Relaxed structures from a DFT study of the Σ17 (410)[001] symmetric tilt grain boundary in rock-salt HfN

They can include metastable forms and reference structures, such as a clean host or a free molecule. Learned potentials proposed many of the starting structures, and made any amorphous part.

One form of the boundary (44 Hf and 44 N atoms), relaxed in r2SCAN:
88
Lattice="4.5253 0 0 2.2627 9.3292 0 0 0 25.8122" pbc="T T T"
Hf 4.525 5.314 0.309
N 2.263 5.351 0.396
Hf 2.263 3.153 0.86
N 4.525 3.156 0.88
N 2.263 0.94 1.381
Hf 4.525 0.967 1.382
N 2.263 8.08 1.914
Hf 4.525 8.054 1.91
Hf 2.263 5.907 2.594
N 4.525 5.9 2.561
N 2.263 3.723 3.191
Hf 4.525 3.732 3.155
N 4.525 1.532 3.534
Hf 2.263 1.467 3.626
Hf 2.263 8.643 4.036
N 4.525 8.603 4.003
N 2.263 6.551 4.876
Hf 4.525 6.674 5.086
N 4.525 4.32 5.236
Hf 2.263 4.323 5.46
N 2.263 1.983 5.71
Hf 4.525 1.788 5.762
Hf 2.263 7.774 6.973
N 4.525 7.79 7.051
Hf 2.263 0.864 7.605
N 4.525 0.783 7.698
N 2.263 2.932 8.411
Hf 4.525 3.037 8.427
Hf 2.263 5.088 8.837
N 4.525 5.108 8.921
Hf 4.525 7.252 9.189
N 2.263 7.315 9.267
Hf 4.525 0.149 9.799
N 2.263 0.154 9.827
N 4.525 2.349 10.472
Hf 2.263 2.374 10.531
N 2.263 4.566 11.015
Hf 4.525 4.575 11.105
N 4.525 6.765 11.515
Hf 2.263 6.747 11.552
N 2.263 8.942 12.064
Hf 4.525 8.921 12.069
N 2.263 1.789 12.677
Hf 4.525 1.804 12.657
Hf 2.263 4.016 13.215
N 4.525 3.978 13.302
N 2.263 6.173 13.786
Hf 4.525 6.176 13.766
Hf 2.263 8.362 14.288
N 4.525 8.389 14.287
N 4.525 1.249 14.82
Hf 2.263 1.275 14.816
N 2.263 3.429 15.467
Hf 4.525 3.422 15.5
Hf 2.263 5.597 16.061
N 4.525 5.606 16.098
N 2.263 7.797 16.44
Hf 4.525 7.862 16.532
N 2.263 0.726 16.91
Hf 4.525 0.686 16.942
N 4.525 2.779 17.782
Hf 2.263 2.655 17.992
N 2.263 5.009 18.142
Hf 4.525 5.006 18.366
N 4.525 7.346 18.617
Hf 2.263 7.542 18.668
Hf 4.525 1.556 19.879
N 2.263 1.539 19.957
Hf 4.525 8.465 20.511
N 2.263 8.546 20.604
Hf 2.263 6.292 21.333
N 4.525 6.397 21.317
Hf 4.525 4.241 21.743
N 2.263 4.221 21.827
Hf 2.263 2.077 22.095
N 4.525 2.014 22.173
Hf 2.263 9.18 22.705
N 4.525 9.175 22.733
N 2.263 6.98 23.379
Hf 4.525 6.955 23.438
N 4.525 4.763 23.921
Hf 2.263 4.754 24.011
N 2.263 2.564 24.421
Hf 4.525 2.582 24.458
Hf 2.263 0.408 24.975
N 4.525 0.387 24.97
Hf 2.263 7.526 25.564
N 4.525 7.54 25.583

One form of the boundary (42 Hf and 42 N atoms), relaxed in r2SCAN:
84
Lattice="4.5253 0 0 2.2627 9.3292 0 0 0 24.7185" pbc="T T T"
Hf 4.525 7.559 0.073
Hf 2.263 5.352 0.635
N 4.525 5.367 0.668
N 2.263 3.191 1.233
Hf 4.525 3.165 1.215
Hf 2.263 0.977 1.63
N 4.525 0.983 1.701
Hf 2.263 8.129 2.165
N 4.525 8.08 2.228
N 2.263 5.908 2.894
Hf 4.525 5.901 2.91
Hf 2.263 3.656 3.532
N 4.525 3.733 3.479
N 2.263 1.527 3.819
Hf 4.525 1.508 3.914
N 2.263 8.661 4.272
Hf 4.525 8.773 4.262
N 4.525 6.542 5.029
Hf 2.263 6.604 5.136
Hf 4.525 4.213 5.747
N 2.263 4.253 5.678
Hf 4.525 7.57 6.955
N 2.263 7.756 6.999
Hf 4.525 0.803 7.273
N 2.263 0.792 7.489
Hf 2.263 3.119 7.633
N 4.525 3.007 7.854
N 2.263 5.05 8.739
Hf 4.525 5.086 8.708
Hf 2.263 7.249 9.08
N 4.525 7.302 9.186
N 4.525 0.165 9.537
Hf 2.263 0.182 9.566
N 2.263 2.357 10.182
Hf 4.525 2.36 10.153
Hf 2.263 4.498 10.827
N 4.525 4.524 10.826
N 2.263 6.713 11.339
Hf 4.525 6.734 11.354
Hf 2.263 8.938 11.84
N 4.525 8.948 11.787
N 4.525 1.815 12.336
Hf 2.263 1.771 12.432
N 2.263 3.962 13.027
Hf 4.525 3.977 12.994
N 4.525 6.139 13.593
Hf 2.263 6.164 13.574
Hf 4.525 8.352 13.989
N 2.263 8.346 14.06
Hf 4.525 1.2 14.524
N 2.263 1.249 14.587
Hf 2.263 3.428 15.27
N 4.525 3.421 15.253
N 2.263 5.596 15.839
Hf 4.525 5.673 15.892
N 4.525 7.803 16.178
Hf 2.263 7.822 16.273
Hf 2.263 0.556 16.621
N 4.525 0.668 16.631
N 2.263 2.788 17.388
Hf 4.525 2.725 17.495
N 4.525 5.076 18.038
Hf 2.263 5.116 18.106
Hf 2.263 1.76 19.314
N 4.525 1.574 19.358
Hf 2.263 8.526 19.632
N 4.525 8.537 19.848
Hf 4.525 6.21 19.993
N 2.263 6.322 20.213
Hf 2.263 4.244 21.067
N 4.525 4.28 21.098
Hf 4.525 2.08 21.44
N 2.263 2.027 21.545
Hf 4.525 9.147 21.926
N 2.263 9.164 21.897
Hf 2.263 6.969 22.513
N 4.525 6.972 22.541
N 2.263 4.805 23.185
Hf 4.525 4.831 23.187
Hf 2.263 2.595 23.713
N 4.525 2.616 23.698
N 2.263 0.381 24.146
Hf 4.525 0.391 24.199
N 2.263 7.514 24.696

One form of the boundary (44 Hf and 44 N atoms), relaxed in r2SCAN:
88
Lattice="4.5253 0 0 2.2627 9.3292 0 0 0 26.5832" pbc="T T T"
Hf 2.263 8.233 0.312
N 4.525 8.225 0.31
Hf 4.525 6.03 0.804
N 2.263 6.047 0.854
N 4.525 3.847 1.378
Hf 2.263 3.851 1.391
N 2.263 1.65 1.944
Hf 4.525 1.631 1.885
Hf 4.525 8.753 2.472
N 2.263 8.801 2.563
N 4.525 6.609 3.048
Hf 2.263 6.616 3.077
N 2.263 4.379 3.508
Hf 4.525 4.335 3.596
Hf 2.263 2.139 4.1
N 4.525 2.164 4.084
N 2.263 0.045 4.61
Hf 4.525 0.044 4.699
N 2.263 7.142 5.358
Hf 2.263 5.008 5.621
N 4.525 5.108 5.579
Hf 4.525 7.392 5.601
Hf 4.525 5.008 7.673
N 2.263 5.108 7.715
Hf 2.263 7.392 7.693
N 4.525 7.142 7.936
Hf 2.263 0.044 8.595
N 4.525 0.045 8.684
Hf 4.525 2.139 9.194
N 2.263 2.164 9.21
Hf 2.263 4.335 9.698
N 4.525 4.379 9.786
N 2.263 6.609 10.245
Hf 4.525 6.616 10.217
N 4.525 8.801 10.731
Hf 2.263 8.753 10.822
Hf 2.263 1.631 11.409
N 4.525 1.65 11.35
N 2.263 3.847 11.916
Hf 4.525 3.851 11.903
N 4.525 6.047 12.44
Hf 2.263 6.03 12.49
N 2.263 8.225 12.984
Hf 4.525 8.233 12.982
N 2.263 1.104 13.601
Hf 4.525 1.096 13.604
Hf 2.263 3.299 14.096
N 4.525 3.282 14.145
N 2.263 5.482 14.67
Hf 4.525 5.478 14.683
Hf 2.263 7.698 15.176
N 4.525 7.68 15.235
Hf 2.263 0.576 15.764
N 4.525 0.528 15.854
N 2.263 2.721 16.34
Hf 4.525 2.713 16.369
N 4.525 4.95 16.8
Hf 2.263 4.994 16.887
N 2.263 7.165 17.375
Hf 4.525 7.19 17.392
N 4.525 9.284 17.902
Hf 2.263 9.285 17.991
N 4.525 2.188 18.649
Hf 2.263 1.937 18.892
N 2.263 4.221 18.87
Hf 4.525 4.321 18.913
Hf 4.525 1.937 20.985
N 4.525 4.221 21.007
Hf 2.263 4.321 20.964
N 2.263 2.188 21.228
Hf 4.525 9.285 21.886
N 2.263 9.284 21.975
Hf 2.263 7.19 22.485
N 4.525 7.165 22.502
Hf 4.525 4.994 22.99
N 2.263 4.95 23.077
Hf 2.263 2.713 23.508
N 4.525 2.721 23.537
N 2.263 0.528 24.023
Hf 4.525 0.576 24.113
N 2.263 7.68 24.642
Hf 4.525 7.698 24.701
Hf 2.263 5.478 25.194
N 4.525 5.482 25.207
N 2.263 3.282 25.732
Hf 4.525 3.299 25.781
Hf 2.263 1.096 26.273
N 4.525 1.104 26.276

One form of the boundary (86 Hf and 86 N atoms), relaxed in r2SCAN:
172
Lattice="9.0507 0 0 2.2627 9.3292 0 0 0 25.1837" pbc="T T T"
Hf 2.266 5.223 0.302
Hf 6.789 5.24 0.3
N 4.526 5.261 0.37
N 9.057 5.261 0.356
Hf 4.511 3.07 0.845
N 2.265 3.08 0.91
N 6.787 3.083 0.867
Hf 9.071 3.068 0.868
Hf 2.247 0.875 1.287
N 4.521 0.854 1.318
Hf 6.797 0.878 1.31
N 9.05 0.861 1.35
Hf 2.267 7.988 1.835
Hf 6.797 7.967 1.833
N 9.054 7.972 1.845
N 4.526 7.967 1.882
N 2.272 5.791 2.591
Hf 4.519 5.804 2.619
N 6.79 5.818 2.585
Hf 9.069 5.793 2.588
Hf 6.821 3.613 3.129
N 4.528 3.64 3.159
N 9.073 3.639 3.18
Hf 2.252 3.597 3.27
N 6.783 1.423 3.402
N 2.255 1.418 3.505
Hf 4.463 1.374 3.531
Hf 9.103 1.381 3.556
N 2.292 8.525 3.923
N 6.77 8.54 3.921
Hf 4.517 8.628 3.937
Hf 9.08 8.575 3.9
N 4.528 6.467 4.786
N 9.049 6.478 4.787
Hf 2.263 6.582 4.927
Hf 6.788 6.604 4.914
N 2.263 4.149 5.44
N 6.789 4.064 5.382
Hf 6.747 1.699 5.54
N 4.662 1.905 5.505
Hf 4.573 4.101 5.487
Hf 9.017 4.175 5.507
Hf 4.516 7.55 6.743
N 2.279 7.774 6.811
N 6.759 7.826 6.815
Hf 9.052 7.763 6.755
Hf 4.391 0.812 7.257
Hf 9.153 0.882 7.266
N 6.773 0.826 7.436
N 2.255 0.906 7.393
Hf 2.262 3.26 7.498
N 9.114 3.093 7.773
N 4.506 3.094 7.913
Hf 6.828 3.178 7.977
N 2.271 5.139 8.611
Hf 4.52 5.176 8.564
N 6.782 5.207 8.626
Hf 9.061 5.17 8.563
Hf 2.264 7.338 8.927
Hf 6.783 7.325 8.955
N 4.518 7.397 9.039
N 9.047 7.394 9.011
N 9.048 0.244 9.443
Hf 6.789 0.246 9.48
Hf 2.246 0.257 9.501
N 4.511 0.257 9.465
N 2.261 2.457 10.088
Hf 4.493 2.468 10.111
N 6.783 2.453 10.088
Hf 9.08 2.459 10.063
Hf 2.263 4.613 10.736
N 4.526 4.639 10.711
Hf 6.792 4.638 10.749
N 9.057 4.639 10.706
N 2.263 6.818 11.214
Hf 4.515 6.823 11.233
N 6.785 6.833 11.223
Hf 9.059 6.836 11.239
Hf 2.256 9.027 11.715
N 4.528 9.039 11.708
Hf 6.788 9.032 11.719
N 9.04 9.05 11.701
N 9.053 1.921 12.249
Hf 2.255 1.896 12.314
N 4.518 1.898 12.264
Hf 6.79 1.906 12.299
N 2.256 4.068 12.948
Hf 4.524 4.089 12.891
Hf 9.048 4.106 12.894
N 6.787 4.068 12.961
Hf 6.802 6.26 13.437
N 4.526 6.246 13.459
N 9.048 6.249 13.502
Hf 2.242 6.261 13.46
N 2.263 8.468 13.942
Hf 4.516 8.451 13.902
N 6.792 8.476 13.91
Hf 9.066 8.454 13.879
Hf 9.047 1.341 14.427
N 2.259 1.358 14.437
Hf 4.517 1.362 14.425
N 6.787 1.362 14.474
Hf 2.244 3.536 15.18
N 4.523 3.511 15.177
Hf 6.795 3.525 15.211
N 9.042 3.538 15.183
Hf 4.493 5.716 15.721
N 2.24 5.69 15.772
N 6.785 5.689 15.751
Hf 9.061 5.733 15.862
N 4.53 7.906 15.994
Hf 2.21 7.948 16.148
N 9.059 7.911 16.097
Hf 6.851 7.955 16.123
Hf 6.797 0.701 16.529
Hf 2.234 0.755 16.492
N 4.543 0.789 16.513
N 9.021 0.804 16.515
N 2.264 2.851 17.379
N 6.785 2.862 17.378
Hf 4.525 2.726 17.506
Hf 9.051 2.747 17.519
N 9.05 5.18 18.032
N 4.524 5.265 17.973
Hf 2.296 5.154 18.099
Hf 6.74 5.228 18.078
N 6.651 7.424 18.097
Hf 4.566 7.631 18.132
Hf 2.261 1.566 19.347
Hf 6.798 1.779 19.335
N 4.554 1.504 19.407
N 9.034 1.555 19.403
Hf 6.923 8.517 19.849
Hf 2.16 8.448 19.857
N 9.058 8.423 19.985
N 4.54 8.503 20.028
Hf 9.051 6.069 20.09
N 2.2 6.237 20.365
N 6.808 6.236 20.505
Hf 4.485 6.151 20.569
N 4.531 4.122 21.217
Hf 2.252 4.159 21.155
Hf 6.793 4.153 21.156
N 9.043 4.19 21.203
Hf 4.53 2.004 21.547
Hf 9.05 1.991 21.519
N 2.267 1.935 21.603
N 6.795 1.932 21.631
N 2.266 9.085 22.035
Hf 4.524 9.083 22.071
N 6.802 9.073 22.057
Hf 9.067 9.072 22.093
Hf 2.233 6.87 22.655
N 4.53 6.876 22.68
Hf 6.821 6.862 22.703
N 9.053 6.872 22.68
N 2.256 4.69 23.298
Hf 4.521 4.692 23.34
N 6.787 4.69 23.303
Hf 9.051 4.716 23.328
Hf 2.254 2.493 23.83
N 4.528 2.496 23.815
Hf 6.798 2.506 23.825
N 9.05 2.511 23.806
N 2.274 0.28 24.293
Hf 4.525 0.297 24.31
N 6.786 0.291 24.3
Hf 9.057 0.303 24.307
N 2.261 7.408 24.841
Hf 4.524 7.424 24.891
N 6.795 7.431 24.856
Hf 9.058 7.434 24.906

One form of the boundary (90 Hf and 90 N atoms), relaxed in r2SCAN:
180
Lattice="9.0507 0 0 2.2627 9.3292 0 0 0 26.669" pbc="T T T"
Hf 5.641 6.456 0.146
N 3.388 6.459 0.154
N 7.916 6.464 0.168
Hf 10.187 6.463 0.181
Hf 3.384 4.248 0.695
N 1.127 4.279 0.725
N 5.647 4.275 0.739
Hf 7.915 4.256 0.695
Hf 1.123 2.118 1.286
N 3.392 2.102 1.267
Hf 5.655 2.108 1.279
N 7.912 2.104 1.266
N 3.384 9.229 1.83
Hf 5.653 9.246 1.784
N 7.915 9.218 1.797
Hf 10.174 9.254 1.823
Hf 3.396 6.986 2.321
N 5.651 7.007 2.319
Hf 7.907 6.982 2.322
N 10.176 7.016 2.345
N 3.39 4.844 2.963
Hf 5.65 4.835 3.012
N 7.908 4.843 2.987
Hf 10.176 4.848 2.992
Hf 3.402 2.661 3.52
Hf 7.895 2.664 3.509
N 5.647 2.647 3.568
N 1.128 2.663 3.576
N 3.391 0.472 3.925
Hf 1.123 0.401 4.045
Hf 5.658 0.42 4.063
N 7.916 0.466 4.074
N 7.924 7.542 4.417
N 3.382 7.557 4.4
Hf 5.669 7.59 4.429
Hf 10.161 7.586 4.421
N 10.174 5.486 5.222
N 5.646 5.49 5.258
Hf 3.392 5.594 5.405
Hf 7.907 5.546 5.453
N 3.384 3.244 5.634
N 7.906 3.194 5.672
Hf 1.169 3.258 5.782
Hf 5.585 3.252 5.899
Hf 3.397 0.705 6.143
N 1.126 0.985 6.119
N 5.684 0.946 6.171
Hf 7.923 0.991 6.227
Hf 10.2 6.54 7.31
Hf 5.632 6.708 7.314
N 3.385 6.67 7.374
N 7.922 6.721 7.384
Hf 7.97 8.908 7.848
Hf 3.374 9.074 7.932
N 5.662 9.001 8.03
N 10.19 8.968 7.971
N 1.295 1.804 8.743
Hf 3.436 1.933 8.765
Hf 1.019 3.887 9.085
Hf 5.774 3.98 9.118
N 3.385 3.986 9.21
N 7.918 4.026 9.248
Hf 3.385 6.09 9.518
N 5.654 6.16 9.558
Hf 7.933 6.163 9.55
N 10.183 6.167 9.579
N 3.399 8.369 10.138
Hf 5.669 8.365 10.109
N 7.945 8.362 10.131
Hf 10.19 8.412 10.056
Hf 1.071 1.231 10.772
N 3.393 1.2 10.79
Hf 5.731 1.194 10.792
N 7.927 1.18 10.835
N 1.135 3.423 11.292
Hf 3.421 3.43 11.344
N 5.679 3.421 11.293
Hf 7.913 3.362 11.294
N 3.397 5.627 11.807
Hf 5.669 5.613 11.811
N 7.926 5.605 11.823
Hf 10.181 5.623 11.814
Hf 3.394 7.784 12.399
N 5.661 7.799 12.39
Hf 7.932 7.796 12.382
N 10.189 7.797 12.38
Hf 3.401 0.656 12.92
N 5.655 0.665 12.939
N 1.141 0.643 12.967
Hf 7.922 0.625 12.982
Hf 1.126 2.867 13.516
N 3.397 2.865 13.502
Hf 5.672 2.873 13.481
N 7.925 2.871 13.488
Hf 3.398 5.073 14.03
Hf 7.929 5.082 14.029
N 10.186 5.05 14.06
N 5.666 5.055 14.074
N 3.402 7.226 14.6
Hf 5.659 7.222 14.614
N 7.921 7.227 14.601
Hf 10.19 7.211 14.621
N 3.398 0.111 15.132
Hf 5.66 0.084 15.119
Hf 1.14 0.076 15.158
N 7.929 0.1 15.164
N 1.138 2.313 15.679
Hf 3.406 2.347 15.657
N 5.662 2.322 15.654
Hf 7.917 2.344 15.655
Hf 1.138 4.482 16.327
N 3.405 4.486 16.321
Hf 5.663 4.494 16.346
N 7.923 4.485 16.297
Hf 3.418 6.665 16.844
N 5.666 6.682 16.903
Hf 7.911 6.668 16.854
N 10.186 6.666 16.911
N 7.922 8.857 17.259
N 3.397 8.863 17.408
Hf 5.655 8.909 17.397
Hf 10.19 8.929 17.38
N 7.931 1.772 17.735
Hf 1.152 1.743 17.755
Hf 5.644 1.739 17.763
N 3.389 1.787 17.752
N 1.139 3.843 18.556
N 5.667 3.839 18.593
Hf 7.922 3.735 18.74
Hf 3.407 3.784 18.787
N 3.408 6.136 19.007
N 7.929 6.086 18.969
Hf 10.144 6.071 19.116
Hf 5.728 6.077 19.233
N 10.187 8.344 19.453
N 5.629 8.384 19.506
Hf 7.917 8.624 19.477
Hf 3.391 8.338 19.561
Hf 5.681 2.621 20.649
Hf 1.113 2.789 20.645
N 3.392 2.609 20.718
N 7.929 2.659 20.709
Hf 3.344 0.421 21.183
Hf 7.939 0.255 21.267
N 1.123 0.361 21.305
N 5.651 0.328 21.365
Hf 7.877 7.396 22.1
N 10.018 7.525 22.077
Hf 10.295 5.442 22.419
Hf 5.539 5.349 22.453
N 7.928 5.344 22.545
N 3.396 5.303 22.582
N 1.131 3.163 22.913
Hf 3.38 3.166 22.885
N 5.659 3.169 22.892
Hf 7.928 3.24 22.852
Hf 1.124 0.917 23.39
Hf 5.644 0.964 23.443
N 3.368 0.967 23.465
N 7.915 0.96 23.473
Hf 5.583 8.136 24.126
N 7.92 8.129 24.124
Hf 10.242 8.098 24.107
N 3.386 8.149 24.17
N 5.634 5.909 24.627
N 10.178 5.906 24.627
Hf 3.4 5.967 24.628
Hf 7.893 5.899 24.679
Hf 1.132 3.706 25.149
Hf 5.644 3.716 25.145
N 7.917 3.703 25.141
N 3.387 3.724 25.157
N 1.124 1.532 25.715
Hf 3.382 1.533 25.716
N 5.652 1.53 25.724
Hf 7.919 1.545 25.733
Hf 3.391 8.704 26.317
N 5.659 8.664 26.273
Hf 7.912 8.674 26.255
N 10.173 8.686 26.301

The cleaved cell (42 Hf and 42 N atoms, net moment 1.7 μB), relaxed in r2SCAN:
84
Lattice="4.5253 0 0 2.2627 9.3292 0 0 0 37.7185" pbc="T T F"
N 2.264 8.004 7.239
Hf 4.527 7.961 7.324
N 2.264 0.729 7.676
Hf 4.527 0.73 7.886
N 4.527 2.913 8.236
Hf 2.264 2.851 8.418
N 2.264 5.021 8.869
Hf 4.527 4.992 8.852
Hf 2.264 7.162 9.259
N 4.527 7.259 9.326
N 4.527 0.122 9.92
Hf 2.264 0.14 9.95
N 2.264 2.353 10.498
Hf 4.527 2.353 10.528
N 4.527 4.535 11.03
Hf 2.264 4.526 11.085
Hf 4.527 6.718 11.511
N 2.264 6.711 11.577
Hf 2.264 8.899 12.081
N 4.527 8.902 12.132
Hf 2.264 1.785 12.661
N 4.527 1.78 12.687
N 2.264 3.959 13.292
Hf 4.527 3.987 13.264
Hf 2.264 6.147 13.835
N 4.527 6.146 13.802
N 2.264 8.349 14.283
Hf 4.527 8.322 14.282
N 2.264 1.236 14.826
Hf 4.527 1.19 14.831
Hf 2.264 3.415 15.538
N 4.527 3.42 15.502
N 2.264 5.581 16.1
Hf 4.527 5.655 16.16
Hf 2.264 7.804 16.521
N 4.527 7.779 16.454
Hf 2.264 0.526 16.901
N 4.527 0.643 16.943
N 2.264 2.786 17.648
Hf 4.527 2.71 17.739
N 4.527 5.086 18.302
Hf 2.264 5.136 18.371
N 4.527 1.578 19.618
Hf 2.264 1.768 19.574
Hf 2.264 8.556 19.853
N 4.527 8.563 20.097
Hf 4.527 6.227 20.26
N 2.264 6.346 20.457
Hf 2.264 4.248 21.316
N 4.527 4.293 21.34
Hf 4.527 2.101 21.695
N 2.264 2.037 21.792
N 2.264 9.184 22.159
Hf 4.527 9.167 22.184
Hf 2.264 6.982 22.731
N 4.527 7 22.804
N 2.264 4.83 23.444
Hf 4.527 4.846 23.421
Hf 2.264 2.61 23.939
N 4.527 2.629 23.963
N 2.264 0.404 24.413
Hf 4.527 0.41 24.472
N 2.264 7.539 24.937
Hf 4.527 7.587 25.068
Hf 2.264 5.384 25.606
N 4.527 5.369 25.564
N 2.264 3.181 26.169
Hf 4.527 3.18 26.221
Hf 2.264 0.969 26.618
N 4.527 1.003 26.699
Hf 2.264 8.146 27.154
N 4.527 8.125 27.224
Hf 4.527 5.915 27.738
N 2.264 5.917 27.799
N 4.527 3.719 28.399
Hf 2.264 3.603 28.458
N 2.264 1.471 28.843
Hf 4.527 1.449 28.865
Hf 4.527 8.633 29.277
N 2.264 8.685 29.45
Hf 2.264 6.506 29.822
N 4.527 6.511 30.012
Hf 4.527 4.413 30.39
N 2.264 4.468 30.479
